Relaxed structures from a DFT study of CF3COOH adsorbed on amorphous Si3N4 with 4.3 NH2 and 4.3 NH per nm²

They can include metastable forms and reference structures, such as a clean host or a free molecule. Learned potentials proposed many of the starting structures, and made any amorphous part.

A slab (C2F3H29N46O2Si31), relaxed in r2SCAN+rVV10 with the first 39 atoms held:
113
Lattice="10.7284 0 0 0.5929 10.8538 0 0 0 30" pbc="T T F"
H 2.188 4.547 5
H 5.754 2.33 5.18
H 10.494 4.261 5.169
H 3.997 7.335 5.398
H 6.981 8.052 5.417
H 3.483 2.948 5.589
H 6.258 10.457 5.727
H 5.228 4.859 5.786
Si 1.007 4.577 5.898
H 1.956 8.568 6.009
H 10.335 1.802 6.179
N 3.734 6.919 6.282
Si 5.192 1.868 6.478
N 3.711 2.662 6.536
N 8.811 6.255 6.483
H 2.967 10.382 6.474
N 5.474 0.144 6.553
H 8.732 0.884 6.606
H 11.187 8.916 6.608
N 0.959 6.191 6.706
Si 7.428 7.49 6.714
N 8.138 0.096 6.828
Si 4.791 5.75 6.882
Si 2.231 7.385 6.867
N 10.335 8.554 7.019
N 1.193 3.546 7.276
Si 10.277 6.88 7.401
N 3.258 10.443 7.433
Si 10.619 2.415 7.501
N 6.178 6.616 7.522
Si 6.697 0.455 7.707
N 6.376 2.136 7.84
Si 2.889 3.427 7.774
Si 9.291 9.658 7.783
Si 8.696 4.95 7.914
N 7.897 8.588 7.904
N 9.094 3.269 7.985
N 3.942 4.813 8.137
N 2.371 7.853 8.543
Si 2.258 0.791 8.621
N 0.537 1.136 8.558
Si 3.491 9.256 8.623
Si 7.496 3.029 8.844
N 9.798 5.97 8.788
N 7.276 4.742 8.892
N 3.074 2.255 8.998
N 4.983 8.629 8.994
Si 6.642 8.917 9.039
Si 6.425 6.2 9.218
N 7.099 10.532 9.338
N 9.642 10.528 9.317
Si 3.925 5.087 9.825
N 3.406 10.541 9.82
Si 10.512 0.298 9.899
Si 1.98 7.043 10.091
N 7.02 7.596 10.112
N 5.008 6.282 10.24
N 2.296 5.331 10.269
Si 10.024 5.736 10.446
N 7.791 2.458 10.462
Si 8.414 10.35 10.509
Si 3.656 2.456 10.623
N 4.649 3.788 10.589
Si 4.729 7.943 10.613
N 0.939 9.699 10.623
N 10.52 4.113 10.813
N 0.395 7.044 10.759
N 3.038 7.985 11.123
N 4.742 1.274 11.236
N 10.492 1.367 11.274
Si 9.432 2.777 11.295
Si 10.612 8.558 11.343
Si 4.39 10.716 11.271
Si 1.448 4.263 11.406
N 8.957 8.861 11.355
H 5.098 4 11.479
N 8.723 6.028 11.511
Si 6.453 1.784 11.553
N 2.236 2.717 11.59
Si 7.901 7.509 11.575
N 5.251 9.281 11.595
Si 2.201 9.389 11.737
N 7.37 0.384 11.898
H 8.593 5.343 12.25
Si 1.273 1.428 12.256
N 2.932 10.836 12.312
H 5.764 9.101 12.457
H 7.797 10.662 12.712
N 6.191 2.908 12.813
N 9.023 3.187 12.926
N 0.916 8.711 12.872
N 1.47 4.974 12.979
N 7.022 7.655 13.036
H 6.982 3.408 13.196
H 0.753 5.657 13.181
H 6.427 6.887 13.318
H 9.869 3.467 13.418
H 1.128 7.862 13.388
H 8.653 2.406 13.461
H 5.496 2.68 13.508
H 0.515 9.423 13.558
H 1.486 4.293 13.728
N 0.822 1.875 13.847
H 7.589 7.972 13.827
H 0.074 1.306 14.242
H 1.603 1.843 14.493
O 10.419 10.498 14.473
O 9.084 8.706 14.715
C 9.367 9.904 14.812
F 7.07 10.599 14.815
F 7.928 1.266 15.344
C 8.259 10.802 15.441
F 8.077 10.522 16.735

A slab (C2F3H29N46O2Si31), relaxed in r2SCAN+rVV10 with the first 39 atoms held:
113
Lattice="10.7284 0 0 0.5929 10.8538 0 0 0 30" pbc="T T F"
H 2.188 4.547 5
H 5.754 2.33 5.18
H 10.494 4.261 5.169
H 3.997 7.335 5.398
H 6.981 8.052 5.417
H 3.483 2.948 5.589
H 6.258 10.457 5.727
H 5.228 4.859 5.786
Si 1.007 4.577 5.898
H 1.956 8.568 6.009
H 10.335 1.802 6.179
N 3.734 6.919 6.282
Si 5.192 1.868 6.478
N 3.711 2.662 6.536
N 8.811 6.255 6.483
H 2.967 10.382 6.474
N 5.474 0.144 6.553
H 8.732 0.884 6.606
H 11.187 8.916 6.608
N 0.959 6.191 6.706
Si 7.428 7.49 6.714
N 8.138 0.096 6.828
Si 4.791 5.75 6.882
Si 2.231 7.385 6.867
N 10.335 8.554 7.019
N 1.193 3.546 7.276
Si 10.277 6.88 7.401
N 3.258 10.443 7.433
Si 10.619 2.415 7.501
N 6.178 6.616 7.522
Si 6.697 0.455 7.707
N 6.376 2.136 7.84
Si 2.889 3.427 7.774
Si 9.291 9.658 7.783
Si 8.696 4.95 7.914
N 7.897 8.588 7.904
N 9.094 3.269 7.985
N 3.942 4.813 8.137
N 2.371 7.853 8.543
Si 2.267 0.794 8.614
N 0.545 1.138 8.558
Si 3.487 9.258 8.632
Si 7.497 3.032 8.839
N 9.8 5.966 8.784
N 7.274 4.744 8.889
N 3.078 2.262 8.998
N 4.981 8.629 8.999
Si 6.64 8.922 9.04
Si 6.427 6.205 9.219
N 7.103 10.535 9.341
N 9.642 10.527 9.306
Si 3.93 5.089 9.826
N 3.431 10.563 9.811
Si 10.525 0.252 9.877
Si 1.972 7.064 10.107
N 7.013 7.603 10.118
N 5.012 6.279 10.243
N 2.308 5.336 10.3
Si 10.023 5.753 10.441
N 7.799 2.474 10.46
Si 8.424 10.331 10.513
Si 3.681 2.445 10.611
N 4.651 3.789 10.599
Si 4.731 7.941 10.621
N 0.975 9.674 10.59
N 10.513 4.118 10.808
N 0.388 7.042 10.766
N 3.048 7.989 11.138
N 4.752 1.268 11.242
N 10.495 1.352 11.257
Si 9.43 2.773 11.278
N 8.974 8.851 11.327
Si 4.397 10.704 11.26
Si 1.43 4.244 11.369
Si 10.64 8.575 11.414
H 5.132 3.991 11.473
N 8.707 6.02 11.498
Si 6.476 1.76 11.555
N 2.236 2.703 11.576
Si 7.919 7.524 11.567
N 5.253 9.278 11.605
Si 2.15 9.353 11.825
N 7.377 0.363 11.887
Si 1.294 1.371 12.13
H 8.53 5.32 12.206
N 2.936 10.834 12.312
H 5.811 9.131 12.44
N 6.22 2.892 12.819
H 8.059 10.774 12.805
N 9.075 3.169 12.922
N 0.863 8.826 12.858
N 1.312 4.782 13.032
N 7.108 7.684 13.066
H 7.053 3.322 13.204
H 0.802 5.651 13.153
H 9.771 3.769 13.348
H 8.855 2.392 13.546
H 5.569 2.613 13.539
H 2.209 4.896 13.492
H 6.658 6.891 13.497
H 0.936 8.203 13.647
H 7.564 8.277 13.757
N 0.891 1.746 13.884
H 0.856 2.764 14.012
H 10.705 1.31 14.235
H 1.642 1.372 14.461
O 8.439 9.938 14.465
O 9.259 0.825 14.633
C 9.466 10.503 14.854
F 10.329 8.368 15.6
F 0.942 10.065 15.747
C 10.374 9.694 15.822
F 9.981 9.897 17.093

A slab (C2F3H29N46O2Si31), relaxed in r2SCAN+rVV10 with the first 39 atoms held:
113
Lattice="10.7284 0 0 0.5929 10.8538 0 0 0 30" pbc="T T F"
H 2.188 4.547 5
H 5.754 2.33 5.18
H 10.494 4.261 5.169
H 3.997 7.335 5.398
H 6.981 8.052 5.417
H 3.483 2.948 5.589
H 6.258 10.457 5.727
H 5.228 4.859 5.786
Si 1.007 4.577 5.898
H 1.956 8.568 6.009
H 10.335 1.802 6.179
N 3.734 6.919 6.282
Si 5.192 1.868 6.478
N 3.711 2.662 6.536
N 8.811 6.255 6.483
H 2.967 10.382 6.474
N 5.474 0.144 6.553
H 8.732 0.884 6.606
H 11.187 8.916 6.608
N 0.959 6.191 6.706
Si 7.428 7.49 6.714
N 8.138 0.096 6.828
Si 4.791 5.75 6.882
Si 2.231 7.385 6.867
N 10.335 8.554 7.019
N 1.193 3.546 7.276
Si 10.277 6.88 7.401
N 3.258 10.443 7.433
Si 10.619 2.415 7.501
N 6.178 6.616 7.522
Si 6.697 0.455 7.707
N 6.376 2.136 7.84
Si 2.889 3.427 7.774
Si 9.291 9.658 7.783
Si 8.696 4.95 7.914
N 7.897 8.588 7.904
N 9.094 3.269 7.985
N 3.942 4.813 8.137
N 2.371 7.853 8.543
Si 2.26 0.796 8.615
N 0.54 1.138 8.558
Si 3.482 9.26 8.63
Si 7.499 3.027 8.841
N 9.797 5.968 8.785
N 7.276 4.74 8.894
N 3.076 2.259 8.994
N 4.979 8.63 8.992
Si 6.638 8.92 9.037
Si 6.426 6.199 9.216
N 7.103 10.531 9.342
N 9.645 10.528 9.315
Si 3.923 5.09 9.824
N 3.412 10.56 9.82
Si 10.528 0.271 9.896
Si 1.964 7.058 10.099
N 7.022 7.597 10.108
N 5.013 6.279 10.241
N 2.297 5.336 10.278
Si 10.025 5.748 10.443
N 7.796 2.457 10.461
Si 8.425 10.345 10.512
Si 3.661 2.45 10.614
N 4.641 3.792 10.598
Si 4.716 7.938 10.607
N 0.967 9.677 10.594
N 10.511 4.116 10.805
N 11.109 7.049 10.761
N 3.043 7.981 11.13
N 4.75 1.27 11.213
Si 4.408 10.707 11.246
N 10.502 1.354 11.271
Si 9.44 2.762 11.28
Si 1.432 4.244 11.372
Si 10.638 8.577 11.42
N 8.964 8.863 11.362
H 5.099 3.994 11.485
N 8.719 6.028 11.511
Si 6.456 1.774 11.55
N 2.227 2.707 11.572
Si 7.919 7.518 11.552
N 5.253 9.27 11.586
Si 2.15 9.346 11.803
N 7.383 0.385 11.902
H 8.545 5.321 12.216
Si 1.286 1.42 12.259
N 2.954 10.811 12.334
H 5.839 9.144 12.403
H 7.81 10.685 12.731
N 6.194 2.901 12.816
N 9.056 3.205 12.918
N 0.875 8.819 12.862
N 1.329 4.842 13.004
N 7.057 7.673 13.044
H 0.94 5.774 13.088
H 7.009 3.373 13.185
H 9.851 3.675 13.341
H 6.465 6.914 13.354
H 8.8 2.426 13.514
H 5.561 2.589 13.54
H 2.203 4.816 13.516
H 0.985 8.169 13.627
H 7.596 8.015 13.829
H 3.41 10.537 13.778
N 1.017 1.767 13.904
H 0.9 2.731 14.178
O 5.804 10.839 14.16
H 0.482 1.135 14.48
O 3.741 10.085 14.689
C 5.028 10.174 14.812
F 5.177 7.979 15.726
C 5.539 9.256 15.949
F 6.873 9.29 16.031
F 5.038 9.623 17.134

A slab (C2F3H29N46O2Si31), relaxed in r2SCAN+rVV10 with the first 39 atoms held:
113
Lattice="10.7284 0 0 0.5929 10.8538 0 0 0 30" pbc="T T F"
H 2.188 4.547 5
H 5.754 2.33 5.18
H 10.494 4.261 5.169
H 3.997 7.335 5.398
H 6.981 8.052 5.417
H 3.483 2.948 5.589
H 6.258 10.457 5.727
H 5.228 4.859 5.786
Si 1.007 4.577 5.898
H 1.956 8.568 6.009
H 10.335 1.802 6.179
N 3.734 6.919 6.282
Si 5.192 1.868 6.478
N 3.711 2.662 6.536
N 8.811 6.255 6.483
H 2.967 10.382 6.474
N 5.474 0.144 6.553
H 8.732 0.884 6.606
H 11.187 8.916 6.608
N 0.959 6.191 6.706
Si 7.428 7.49 6.714
N 8.138 0.096 6.828
Si 4.791 5.75 6.882
Si 2.231 7.385 6.867
N 10.335 8.554 7.019
N 1.193 3.546 7.276
Si 10.277 6.88 7.401
N 3.258 10.443 7.433
Si 10.619 2.415 7.501
N 6.178 6.616 7.522
Si 6.697 0.455 7.707
N 6.376 2.136 7.84
Si 2.889 3.427 7.774
Si 9.291 9.658 7.783
Si 8.696 4.95 7.914
N 7.897 8.588 7.904
N 9.094 3.269 7.985
N 3.942 4.813 8.137
N 2.371 7.853 8.543
Si 2.258 0.79 8.621
N 0.537 1.135 8.556
Si 3.492 9.255 8.621
Si 7.495 3.031 8.842
N 9.798 5.97 8.789
N 7.275 4.744 8.889
N 3.071 2.257 9.001
N 4.984 8.627 8.99
Si 6.641 8.92 9.039
Si 6.425 6.201 9.218
N 7.101 10.533 9.341
N 9.642 10.522 9.315
Si 3.925 5.085 9.826
N 3.411 10.54 9.819
Si 10.511 0.294 9.894
Si 1.984 7.039 10.09
N 7.014 7.601 10.118
N 5.009 6.28 10.239
N 2.296 5.327 10.271
Si 10.026 5.735 10.447
N 7.788 2.47 10.46
Si 8.416 10.34 10.512
Si 3.652 2.454 10.628
N 4.645 3.787 10.594
Si 4.734 7.941 10.611
N 0.945 9.697 10.615
N 10.519 4.112 10.815
N 0.4 7.04 10.759
N 3.042 7.983 11.12
N 4.744 1.273 11.234
N 10.488 1.363 11.268
Si 9.429 2.775 11.29
Si 10.621 8.556 11.338
Si 4.395 10.714 11.269
Si 1.446 4.261 11.411
N 8.966 8.857 11.353
H 5.097 3.999 11.482
N 8.725 6.029 11.512
Si 6.455 1.782 11.55
N 2.232 2.712 11.599
Si 7.904 7.511 11.576
N 5.249 9.277 11.597
Si 2.207 9.389 11.732
N 7.364 0.377 11.884
H 8.591 5.345 12.249
Si 1.268 1.417 12.253
N 2.937 10.836 12.308
H 5.815 9.127 12.431
N 6.196 2.9 12.816
H 7.991 10.767 12.778
N 9.023 3.175 12.927
N 0.92 8.725 12.865
N 1.467 4.968 12.984
N 7.031 7.665 13.043
H 6.982 3.412 13.192
H 0.754 5.65 13.201
H 6.351 6.951 13.271
H 9.867 3.453 13.421
H 1.109 7.888 13.407
H 8.651 2.389 13.454
H 5.501 2.675 13.512
H 11.211 9.442 13.521
H 1.517 4.296 13.739
N 0.792 1.819 13.85
H 7.639 7.829 13.849
H 10.75 1.26 14.213
O 10.247 10.426 14.427
H 1.554 1.755 14.515
O 9.285 8.407 14.693
F 7.018 0.396 14.919
C 9.374 9.628 14.86
C 8.257 10.326 15.691
F 7.327 9.478 16.135
F 8.165 0.13 16.744

A slab (C2F3H29N46O2Si31), relaxed in r2SCAN+rVV10 with the first 39 atoms held:
113
Lattice="10.7284 0 0 0.5929 10.8538 0 0 0 30" pbc="T T F"
H 2.188 4.547 5
H 5.754 2.33 5.18
H 10.494 4.261 5.169
H 3.997 7.335 5.398
H 6.981 8.052 5.417
H 3.483 2.948 5.589
H 6.258 10.457 5.727
H 5.228 4.859 5.786
Si 1.007 4.577 5.898
H 1.956 8.568 6.009
H 10.335 1.802 6.179
N 3.734 6.919 6.282
Si 5.192 1.868 6.478
N 3.711 2.662 6.536
N 8.811 6.255 6.483
H 2.967 10.382 6.474
N 5.474 0.144 6.553
H 8.732 0.884 6.606
H 11.187 8.916 6.608
N 0.959 6.191 6.706
Si 7.428 7.49 6.714
N 8.138 0.096 6.828
Si 4.791 5.75 6.882
Si 2.231 7.385 6.867
N 10.335 8.554 7.019
N 1.193 3.546 7.276
Si 10.277 6.88 7.401
N 3.258 10.443 7.433
Si 10.619 2.415 7.501
N 6.178 6.616 7.522
Si 6.697 0.455 7.707
N 6.376 2.136 7.84
Si 2.889 3.427 7.774
Si 9.291 9.658 7.783
Si 8.696 4.95 7.914
N 7.897 8.588 7.904
N 9.094 3.269 7.985
N 3.942 4.813 8.137
N 2.371 7.853 8.543
Si 2.264 0.794 8.617
N 0.543 1.142 8.565
Si 3.491 9.262 8.633
Si 7.493 3.032 8.838
N 9.805 5.963 8.782
N 7.277 4.744 8.894
N 3.078 2.267 9.001
N 4.984 8.63 9.005
Si 6.643 8.917 9.047
Si 6.427 6.208 9.217
N 7.107 10.532 9.343
N 9.648 10.523 9.314
Si 3.933 5.098 9.822
N 3.429 10.563 9.807
Si 10.529 0.26 9.899
Si 1.966 7.087 10.11
N 7.043 7.588 10.105
N 5.01 6.292 10.231
N 2.309 5.351 10.301
Si 10.022 5.758 10.438
N 7.78 2.466 10.461
Si 8.428 10.332 10.513
Si 3.673 2.45 10.617
N 4.648 3.8 10.614
Si 4.709 7.946 10.627
N 0.967 9.68 10.621
N 10.505 4.103 10.788
N 0.385 7.045 10.77
N 3.038 8.002 11.139
N 4.739 1.266 11.238
N 10.488 1.363 11.268
Si 9.408 2.758 11.273
Si 1.428 4.216 11.275
Si 4.377 10.703 11.266
Si 10.643 8.574 11.445
N 8.969 8.861 11.369
H 4.999 4.093 11.521
N 8.743 6.03 11.527
Si 6.444 1.776 11.556
N 2.232 2.716 11.578
Si 7.917 7.515 11.567
N 5.264 9.282 11.592
N 7.382 0.389 11.892
Si 2.144 9.364 11.859
Si 1.271 1.398 12.223
H 8.545 5.297 12.202
N 2.938 10.845 12.313
H 5.743 9.108 12.473
H 7.888 10.695 12.736
N 6.204 2.803 12.903
N 8.991 3.228 12.887
N 0.87 8.798 12.888
N 1.273 4.894 12.981
N 7.039 7.641 13.029
H 6.717 3.655 13.066
H 0.422 5.452 13.061
H 5.29 2.842 13.324
H 6.383 6.898 13.278
H 8.337 2.629 13.377
H 2.054 5.544 13.396
H 9.814 3.309 13.473
H 1.165 4.089 13.609
O 4.785 5.803 13.629
H 1.04 8.119 13.619
N 0.81 1.883 13.828
H 7.568 7.903 13.85
H 10.726 1.383 14.175
O 2.75 6.561 14.238
C 4.003 6.501 14.287
H 1.559 1.721 14.494
F 4.602 8.75 14.811
C 4.598 7.497 15.326
F 5.865 7.202 15.667
F 3.883 7.535 16.457

A slab (C2F3H29N46O2Si31), relaxed in r2SCAN+rVV10 with the first 39 atoms held:
113
Lattice="10.7284 0 0 0.5929 10.8538 0 0 0 30" pbc="T T F"
H 2.188 4.547 5
H 5.754 2.33 5.18
H 10.494 4.261 5.169
H 3.997 7.335 5.398
H 6.981 8.052 5.417
H 3.483 2.948 5.589
H 6.258 10.457 5.727
H 5.228 4.859 5.786
Si 1.007 4.577 5.898
H 1.956 8.568 6.009
H 10.335 1.802 6.179
N 3.734 6.919 6.282
Si 5.192 1.868 6.478
N 3.711 2.662 6.536
N 8.811 6.255 6.483
H 2.967 10.382 6.474
N 5.474 0.144 6.553
H 8.732 0.884 6.606
H 11.187 8.916 6.608
N 0.959 6.191 6.706
Si 7.428 7.49 6.714
N 8.138 0.096 6.828
Si 4.791 5.75 6.882
Si 2.231 7.385 6.867
N 10.335 8.554 7.019
N 1.193 3.546 7.276
Si 10.277 6.88 7.401
N 3.258 10.443 7.433
Si 10.619 2.415 7.501
N 6.178 6.616 7.522
Si 6.697 0.455 7.707
N 6.376 2.136 7.84
Si 2.889 3.427 7.774
Si 9.291 9.658 7.783
Si 8.696 4.95 7.914
N 7.897 8.588 7.904
N 9.094 3.269 7.985
N 3.942 4.813 8.137
N 2.371 7.853 8.543
Si 2.251 0.803 8.606
N 0.534 1.128 8.574
Si 3.469 9.263 8.639
Si 7.495 3.032 8.832
N 9.793 5.97 8.783
N 7.274 4.741 8.888
N 3.065 2.268 9.005
N 4.972 8.644 9.003
Si 6.638 8.918 9.039
Si 6.427 6.2 9.214
N 7.12 10.532 9.343
N 9.688 10.464 9.335
Si 3.907 5.104 9.82
N 3.394 10.577 9.816
Si 10.565 0.217 9.94
Si 1.948 7.082 10.093
N 7.031 7.594 10.1
N 2.277 5.352 10.248
N 5.015 6.279 10.233
Si 10.021 5.771 10.444
N 7.782 2.469 10.452
Si 8.439 10.328 10.515
Si 3.637 2.463 10.628
N 4.611 3.805 10.613
Si 4.693 7.929 10.61
N 11.094 7.081 10.744
N 10.512 4.137 10.805
N 1.034 9.706 10.782
N 3.034 7.964 11.122
N 4.737 1.278 11.228
Si 4.419 10.699 11.182
N 10.459 1.379 11.256
Si 9.417 2.804 11.266
Si 1.429 4.292 11.384
N 8.949 8.868 11.388
Si 6.456 1.784 11.537
H 5.084 4.02 11.486
N 8.712 6.032 11.512
Si 10.636 8.595 11.457
N 2.208 2.73 11.603
Si 7.908 7.518 11.553
N 5.255 9.278 11.567
N 7.381 0.394 11.89
Si 2.213 9.187 12.128
Si 1.197 1.47 12.209
H 8.584 5.338 12.24
N 2.365 0.015 12.327
H 5.807 9.146 12.409
H 7.873 10.696 12.73
N 6.195 2.895 12.812
N 9.026 3.247 12.9
N 1.371 4.96 12.977
H 1.148 5.947 13.017
N 7.008 7.651 13.03
N 0.754 8.738 12.963
H 6.973 3.429 13.174
H 2.748 0.069 13.287
H 6.389 6.887 13.277
H 9.866 3.601 13.355
H 8.691 2.477 13.467
H 5.492 2.681 13.503
H 2.191 4.797 13.546
O 3.195 8.563 13.638
H 0.768 8.096 13.742
N 0.768 1.752 13.835
H 7.555 7.894 13.846
H 0.105 1.121 14.262
H 1.478 2.026 14.497
C 4.021 9.059 14.471
O 4.422 10.211 14.589
F 4.634 6.774 14.939
C 4.526 8 15.486
F 5.721 8.324 15.989
F 3.658 7.906 16.509

A slab (C2F3H29N46O2Si31), relaxed in r2SCAN+rVV10 with the first 39 atoms held:
113
Lattice="10.7284 0 0 0.5929 10.8538 0 0 0 30" pbc="T T F"
H 2.188 4.547 5
H 5.754 2.33 5.18
H 10.494 4.261 5.169
H 3.997 7.335 5.398
H 6.981 8.052 5.417
H 3.483 2.948 5.589
H 6.258 10.457 5.727
H 5.228 4.859 5.786
Si 1.007 4.577 5.898
H 1.956 8.568 6.009
H 10.335 1.802 6.179
N 3.734 6.919 6.282
Si 5.192 1.868 6.478
N 3.711 2.662 6.536
N 8.811 6.255 6.483
H 2.967 10.382 6.474
N 5.474 0.144 6.553
H 8.732 0.884 6.606
H 11.187 8.916 6.608
N 0.959 6.191 6.706
Si 7.428 7.49 6.714
N 8.138 0.096 6.828
Si 4.791 5.75 6.882
Si 2.231 7.385 6.867
N 10.335 8.554 7.019
N 1.193 3.546 7.276
Si 10.277 6.88 7.401
N 3.258 10.443 7.433
Si 10.619 2.415 7.501
N 6.178 6.616 7.522
Si 6.697 0.455 7.707
N 6.376 2.136 7.84
Si 2.889 3.427 7.774
Si 9.291 9.658 7.783
Si 8.696 4.95 7.914
N 7.897 8.588 7.904
N 9.094 3.269 7.985
N 3.942 4.813 8.137
N 2.371 7.853 8.543
Si 2.259 0.793 8.614
N 0.538 1.141 8.565
Si 3.488 9.263 8.633
Si 7.495 3.031 8.839
N 9.81 5.956 8.788
N 7.274 4.742 8.891
N 3.08 2.26 8.991
N 4.979 8.628 9.007
Si 6.64 8.915 9.045
Si 6.427 6.206 9.217
N 7.102 10.53 9.344
N 9.641 10.518 9.319
Si 3.931 5.104 9.819
N 3.424 10.564 9.806
Si 10.523 0.258 9.9
Si 1.955 7.092 10.108
N 7.048 7.586 10.094
N 5.012 6.292 10.245
N 2.3 5.354 10.273
N 7.785 2.465 10.463
Si 10.022 5.763 10.454
Si 8.419 10.328 10.518
Si 3.676 2.443 10.602
N 4.639 3.798 10.596
Si 4.694 7.949 10.628
N 0.96 9.675 10.613
N 10.515 4.12 10.849
N 11.107 7.052 10.782
N 3.027 8.002 11.146
N 4.743 1.266 11.234
N 10.485 1.362 11.268
Si 9.412 2.757 11.288
Si 1.452 4.215 11.272
Si 4.373 10.705 11.264
N 8.948 8.857 11.387
H 5.071 4.04 11.482
N 8.719 6.021 11.517
Si 10.629 8.582 11.456
Si 6.447 1.774 11.554
N 2.232 2.7 11.551
Si 7.897 7.504 11.565
N 5.266 9.284 11.585
N 7.388 0.392 11.899
Si 2.131 9.371 11.861
Si 1.273 1.401 12.22
H 8.564 5.315 12.229
N 2.937 10.845 12.312
H 5.684 9.104 12.493
H 7.867 10.684 12.731
N 6.184 2.841 12.858
N 8.985 3.2 12.909
N 0.852 8.829 12.89
N 1.569 4.918 12.96
N 6.98 7.588 13.014
H 1.049 5.779 13.137
H 6.824 3.56 13.151
H 2.575 5.202 13.223
H 6.277 6.883 13.213
H 8.442 2.509 13.414
H 5.319 2.832 13.372
H 9.814 3.381 13.464
H 1.269 4.217 13.644
H 1.002 8.208 13.678
N 0.824 1.907 13.819
O 3.92 5.892 13.818
H 7.47 7.807 13.87
H 10.748 1.411 14.186
H 1.581 1.764 14.481
C 3.387 6.732 14.593
F 4.567 8.793 14.73
O 2.188 6.974 14.781
C 4.371 7.627 15.399
F 5.583 7.064 15.569
F 3.905 7.939 16.609

A slab (C2F3H29N46O2Si31), relaxed in r2SCAN+rVV10 with the first 39 atoms held:
113
Lattice="10.7284 0 0 0.5929 10.8538 0 0 0 30" pbc="T T F"
H 2.188 4.547 5
H 5.754 2.33 5.18
H 10.494 4.261 5.169
H 3.997 7.335 5.398
H 6.981 8.052 5.417
H 3.483 2.948 5.589
H 6.258 10.457 5.727
H 5.228 4.859 5.786
Si 1.007 4.577 5.898
H 1.956 8.568 6.009
H 10.335 1.802 6.179
N 3.734 6.919 6.282
Si 5.192 1.868 6.478
N 3.711 2.662 6.536
N 8.811 6.255 6.483
H 2.967 10.382 6.474
N 5.474 0.144 6.553
H 8.732 0.884 6.606
H 11.187 8.916 6.608
N 0.959 6.191 6.706
Si 7.428 7.49 6.714
N 8.138 0.096 6.828
Si 4.791 5.75 6.882
Si 2.231 7.385 6.867
N 10.335 8.554 7.019
N 1.193 3.546 7.276
Si 10.277 6.88 7.401
N 3.258 10.443 7.433
Si 10.619 2.415 7.501
N 6.178 6.616 7.522
Si 6.697 0.455 7.707
N 6.376 2.136 7.84
Si 2.889 3.427 7.774
Si 9.291 9.658 7.783
Si 8.696 4.95 7.914
N 7.897 8.588 7.904
N 9.094 3.269 7.985
N 3.942 4.813 8.137
N 2.371 7.853 8.543
Si 2.262 0.794 8.617
N 0.541 1.145 8.569
Si 3.489 9.263 8.632
Si 7.493 3.032 8.843
N 9.805 5.96 8.791
N 7.276 4.745 8.894
N 3.085 2.261 8.993
N 4.978 8.63 9.006
Si 6.637 8.917 9.044
Si 6.424 6.208 9.218
N 7.103 10.531 9.34
N 9.645 10.526 9.314
Si 3.933 5.098 9.818
N 3.419 10.559 9.81
Si 10.525 0.266 9.903
Si 1.959 7.086 10.095
N 7.032 7.593 10.108
N 5.005 6.293 10.227
N 2.301 5.35 10.267
N 7.778 2.468 10.468
Si 10.013 5.762 10.458
Si 8.422 10.329 10.509
Si 3.677 2.449 10.61
N 4.648 3.8 10.608
Si 4.698 7.943 10.63
N 0.959 9.674 10.609
N 10.505 4.118 10.845
N 0.385 7.046 10.775
N 3.023 7.995 11.143
N 4.737 1.261 11.232
N 10.486 1.359 11.278
Si 9.402 2.752 11.301
Si 1.441 4.22 11.265
Si 4.369 10.704 11.269
Si 10.629 8.577 11.43
N 8.959 8.856 11.363
N 2.226 2.716 11.547
H 5.02 4.077 11.512
N 8.724 6.036 11.538
Si 6.443 1.766 11.556
Si 7.896 7.518 11.574
N 5.244 9.278 11.6
Si 2.138 9.374 11.844
N 7.376 0.377 11.888
Si 1.276 1.421 12.23
H 8.555 5.318 12.237
N 2.926 10.847 12.314
H 5.773 9.118 12.454
H 7.89 10.686 12.734
H 1.616 6.046 12.818
N 6.184 2.786 12.893
N 8.993 3.195 12.921
N 1.519 5.036 12.93
N 0.853 8.822 12.877
N 7.005 7.67 13.035
H 6.758 3.57 13.156
H 6.265 6.99 13.226
H 8.348 2.571 13.394
H 5.307 2.739 13.39
O 4.664 5.83 13.395
H 9.845 3.189 13.48
H 2.372 4.675 13.496
H 0.689 4.855 13.49
H 0.927 8.233 13.692
N 0.856 1.996 13.806
H 7.572 7.768 13.867
H 0.259 1.381 14.347
C 4.477 4.986 14.281
H 1.675 2.216 14.365
O 3.524 4.176 14.41
F 6.793 5.135 14.926
C 5.545 4.929 15.413
F 5.566 3.762 16.064
F 5.312 5.901 16.315
